Relaxed surfaces of BaZrSi3O9 (P-6c2)

Miller indices refer to the conventional cell with roughly a = 6.8 Å, c = 10.0 Å. A slab's termination, or an adsorbate's site, needn't be the most stable one. Unless it was free, the lattice is the bulk crystal's, which may come from another functional.

A (10-12) slab (6 Ba, 54 O, 18 Si and 6 Zr atoms), relaxed in r2SCAN with the first 28 atoms held:
84
Lattice="6.7847 0 0 0 15.4707 0 0 0 28.4003" pbc="T T F"
O 5.116 7.505 12.857
O 5.061 15.241 12.857
Si 2.827 4.964 13.272
Si 0.566 12.7 13.272
O 5.989 2.522 13.602
O 4.392 4.593 13.589
O 4.188 10.257 13.602
O 5.785 12.329 13.589
Zr 0 0.594 13.702
Zr 3.392 8.329 13.702
O 2.465 6.458 13.754
O 0.927 14.193 13.754
O 1.894 3.937 14.152
O 1.498 11.672 14.152
O 1.723 1.302 14.646
Si 5.097 3.466 14.555
O 1.669 9.037 14.646
Si 5.08 11.201 14.555
Ba 0 6.841 14.976
Ba 3.392 14.577 14.976
Si 2.253 2.722 15.192
Si 1.139 10.457 15.192
O 3.891 2.622 15.277
O 6.286 10.357 15.277
O 5.857 0.255 15.543
O 4.32 7.99 15.543
O 5.989 4.262 15.634
O 4.188 11.998 15.634
O 4.205 1.268 7.952
O 5.972 9.003 7.952
Si 3.809 1.884 9.287
Si 6.368 9.62 9.287
O 4.082 3.53 9.545
O 6.095 11.265 9.545
O 2.343 6.922 9.62
O 1.049 14.658 9.62
O 2.229 1.665 9.861
O 1.163 9.4 9.861
Zr 3.49 5.368 10.043
Zr 6.687 13.103 10.043
Si 1.666 0.325 10.607
O 4.718 1.242 10.614
O 5.142 6.192 10.608
Si 1.726 8.06 10.607
O 5.459 8.978 10.614
O 5.035 13.928 10.608
Ba 6.553 3.248 11.102
Ba 3.624 10.983 11.102
O 0.525 7.321 11.433
Si 5.705 7.55 11.375
O 2.867 15.057 11.433
Si 4.472 15.285 11.375
O 0.591 0.882 11.679
O 2.534 4.771 11.674
O 2.801 8.617 11.679
O 0.858 12.507 11.674
O 1.622 3.056 16.612
O 1.77 10.791 16.612
Si 6.331 0.281 17.096
O 2.325 7.459 17.128
Si 3.846 8.016 17.096
O 1.068 15.194 17.128
Zr 6.662 3.765 17.466
Zr 3.515 11.5 17.466
O 0.643 5.607 17.581
O 2.749 13.342 17.581
O 6.121 1.745 17.773
O 4.056 9.481 17.773
O 4.81 6.955 17.89
O 5.367 14.69 17.89
Si 1.675 6.58 18.391
Si 1.718 14.315 18.391
O 5.18 4.375 18.703
O 4.997 12.11 18.703
O 2.846 5.586 18.955
O 0.546 13.321 18.955
Si 4.466 5.796 19.106
Si 5.711 13.531 19.106
O 1.055 7.584 19.43
O 2.337 15.32 19.43
Ba 4.376 0.946 19.949
Ba 5.801 8.681 19.949
O 4.914 6.485 20.448
O 5.263 14.221 20.448

A (11-20) slab (8 Ba, 72 O, 24 Si and 8 Zr atoms), relaxed in r2SCAN:
112
Lattice="10.0621 0 0 0 11.7514 0 0 0 29.3525" pbc="T T F"
O 1.152 2.233 8.05
O 3.879 2.233 8.05
O 2.516 11.654 8.036
Si 2.516 1.553 8.455
Si 2.516 7.802 8.54
O 1.198 6.856 8.62
O 3.833 6.856 8.62
O 1.365 9.197 8.603
O 3.666 9.197 8.603
Si 2.516 10.361 8.926
O 7.547 8.729 8.975
O 7.547 2.439 9.148
Ba 5.202 3.589 9.455
Ba 9.891 3.589 9.455
Zr 5.266 7.991 9.742
Zr 9.827 7.991 9.742
O 7.547 11.516 9.847
Si 7.547 9.921 10.111
O 2.516 1.438 10.154
Si 7.547 1.362 10.326
O 6.233 6.349 10.303
O 8.86 6.349 10.303
O 2.516 10.603 10.517
O 6.115 9.527 10.853
O 8.978 9.527 10.853
O 6.206 1.65 11.232
O 8.887 1.65 11.232
Si 7.547 6.17 11.246
O 1.171 7.883 11.232
O 3.86 7.883 11.232
Si 2.516 0.31 11.293
O 2.516 5.547 11.415
Si 2.516 7.131 11.786
O 7.547 4.666 11.858
O 1.164 3.336 12.011
O 3.867 3.336 12.011
O 1.205 0.302 12.233
O 3.826 0.302 12.233
Si 2.516 4.155 12.326
O 7.547 7.237 12.472
Zr 5.045 1.832 12.876
Zr 10.048 1.832 12.876
Ba 0.085 9.786 13.238
Ba 4.946 9.786 13.238
Si 7.547 4.153 13.424
O 2.516 7.297 13.416
O 6.217 3.328 13.759
O 8.876 3.328 13.759
O 6.203 0.355 13.855
O 8.89 0.355 13.855
O 2.516 4.681 13.886
Si 7.547 7.109 14.136
O 7.547 5.477 14.402
Si 2.516 6.15 14.619
Si 7.547 0.274 14.734
O 1.169 1.925 14.678
O 3.862 1.925 14.678
O 6.2 7.801 14.675
O 8.893 7.801 14.675
O 2.516 11.352 14.951
Si 2.516 1.233 15.217
O 1.172 6.23 15.497
O 3.859 6.23 15.497
O 7.547 10.557 15.466
O 1.186 9.204 15.594
O 3.845 9.204 15.594
O 7.547 1.421 15.937
Si 2.516 10.029 15.929
Ba 5.116 3.91 16.114
Ba 9.977 3.91 16.114
Zr 0.014 7.707 16.477
Zr 5.017 7.707 16.477
O 2.516 1.362 16.881
Si 7.547 10.031 17.027
O 6.236 6.177 17.12
O 8.857 6.177 17.12
O 6.195 9.211 17.342
O 8.898 9.211 17.342
O 2.516 10.542 17.494
Si 7.547 1.255 17.567
O 7.547 11.422 17.937
Si 2.516 0.294 18.107
O 6.202 2.008 18.12
O 8.891 2.008 18.12
Si 7.547 6.185 18.06
O 1.175 7.525 18.12
O 3.856 7.525 18.12
O 1.084 3.651 18.499
O 3.947 3.651 18.499
O 7.547 4.728 18.835
O 1.202 0.473 19.049
O 3.829 0.473 19.049
Si 2.516 7.238 19.026
Si 2.516 4.045 19.241
O 7.547 7.313 19.199
O 2.516 5.64 19.505
Zr 0.235 2.116 19.611
Zr 4.796 2.116 19.611
Ba 0.171 9.465 19.898
Ba 4.86 9.465 19.898
O 2.516 8.315 20.205
O 2.516 2.854 20.378
Si 7.547 4.485 20.426
O 6.229 0.981 20.733
O 8.864 0.981 20.733
O 6.396 3.321 20.75
O 8.697 3.321 20.75
Si 7.547 1.927 20.812
Si 7.547 7.429 20.898
O 7.547 5.778 21.316
O 6.183 8.108 21.303
O 8.911 8.108 21.303

A (10-11) slab (6 Ba, 54 O, 18 Si and 6 Zr atoms), relaxed in r2SCAN with the first 33 atoms held:
84
Lattice="6.7847 0 0 3.3923 11.652 0 0 0 30.4487" pbc="T T F"
O 2.393 4.136 12.401
Ba 6.785 6.714 12.974
O 0.796 2.183 13.092
O 4.891 3.7 13.147
O 2.465 7.985 13.133
O 5.116 10.991 13.291
Si 1.688 3.387 13.683
Zr 6.785 0.394 13.82
O 7.581 4.493 14.441
O 5.061 1.373 14.479
Si 4.531 2.893 14.529
Si 2.827 8.726 14.516
O 9.25 10.296 14.482
O 2.893 2.827 14.642
O 4.392 8.48 14.938
Ba 6.785 11.058 15.511
O 5.989 6.527 15.629
O 0.927 0.678 15.67
O 8.679 8.044 15.684
O 5.061 3.683 15.828
Si 5.097 7.732 16.22
Zr 6.785 4.739 16.357
O 0.927 2.988 17.019
O 1.723 5.717 17.016
O 5.989 8.838 16.978
Si 0.566 1.419 17.053
Si 2.253 7.238 17.066
O 3.891 7.171 17.179
O 5.785 1.173 17.475
Ba 3.392 3.751 18.048
O 1.498 0.737 18.221
O 5.857 5.022 18.207
O 7.581 10.872 18.166
O 4.456 5.044 7.964
Ba 3.076 9.272 8.006
O 8.488 7.077 8.219
O 5.419 10.582 8.162
O 5.319 2.288 8.412
Zr 3.72 3.156 8.768
Si 5.103 6.033 8.965
O 2.549 1.462 9.069
O 1.916 4.42 9.136
Si 8.202 5.96 9.302
Si 6.086 11.482 9.271
O 4.395 7.363 9.426
O 6.526 5.752 9.575
O 7.695 11.177 9.699
Ba 7.025 2.391 10.214
O 4.381 3.701 10.614
O 9.411 9.464 10.592
O 5.295 11.192 10.713
O 8.616 6.522 10.814
Si 8.451 10.688 11.08
Zr 3.399 7.7 11.317
O 5.919 0.149 11.888
O 5.129 8.709 11.945
Si 3.964 4.403 11.995
O 4.388 5.958 11.994
Si 5.654 10.238 11.97
O 7.288 10.122 12.099
O 8.522 8.029 18.386
Si 5.129 0.372 18.74
Zr 6.873 9.014 18.857
O 4.289 1.493 19.596
Si 6.251 5.779 19.562
O 5.853 7.332 19.572
Si 1.128 0.17 19.702
O 9.723 11.412 19.672
O 7.788 5.456 19.996
O 5.39 10.457 20.015
O 5.345 4.97 20.741
O 1.462 1.286 20.79
O 2.723 3.676 20.839
O 7.5 9.349 20.812
Ba 3.272 8.314 21.201
Zr 3.368 1.776 21.334
Si 1.823 4.931 21.337
Si 6.268 10.144 21.547
Si 5.872 3.957 21.84
O 2.572 6.088 22.064
O 6.848 11.582 22.056
O 4.978 2.797 22.346
O 7.367 4.196 22.274
O 5.231 9.348 22.398

A (10-10) slab (4 Ba, 36 O, 12 Si and 4 Zr atoms), relaxed in r2SCAN with the first 26 atoms held:
56
Lattice="6.7847 0 0 0 10.0621 0 0 0 26.1727" pbc="T T F"
Si 5.097 2.516 10.694
Si 1.688 7.547 10.694
O 5.989 1.178 10.791
O 5.989 3.853 10.791
O 0.796 6.209 10.791
O 0.796 8.884 10.791
Si 2.253 2.516 11.673
Si 4.531 7.547 11.673
O 3.891 2.516 11.805
O 2.893 7.547 11.805
Zr 0 0 12.321
Zr 0 5.031 12.321
O 1.723 1.178 12.397
O 1.723 3.853 12.397
O 5.061 6.209 12.397
O 5.061 8.884 12.397
O 5.857 1.178 13.776
O 5.857 3.853 13.776
O 0.927 6.209 13.776
O 0.927 8.884 13.776
Ba 3.392 0 14.28
Ba 3.392 5.031 14.28
Si 6.219 2.516 14.597
Si 0.566 7.547 14.597
O 0.999 2.516 15.085
O 5.785 7.547 15.085
O 2.224 1.187 7.94
O 2.224 3.844 7.94
O 4.56 6.218 7.94
O 4.56 8.875 7.94
Ba 0 0 8.432
Ba 0 5.031 8.432
Si 2.7 2.516 8.676
Si 4.085 7.547 8.676
O 4.325 2.516 9.227
O 2.459 7.547 9.227
O 1.855 2.516 10.136
O 4.93 7.547 10.136
O 5.304 2.516 16.013
O 1.481 7.547 16.013
Si 1.56 2.516 16.596
Si 5.225 7.547 16.596
O 2.49 1.2 16.736
O 2.49 3.832 16.736
O 4.295 6.231 16.736
O 4.295 8.863 16.736
Si 5.571 2.516 17.646
Si 1.214 7.547 17.646
O 0.427 2.516 17.754
O 6.358 7.547 17.754
Zr 3.392 0 17.988
Zr 3.392 5.031 17.988
O 4.938 1.216 18.372
O 4.938 3.815 18.372
O 1.847 6.247 18.372
O 1.847 8.846 18.372
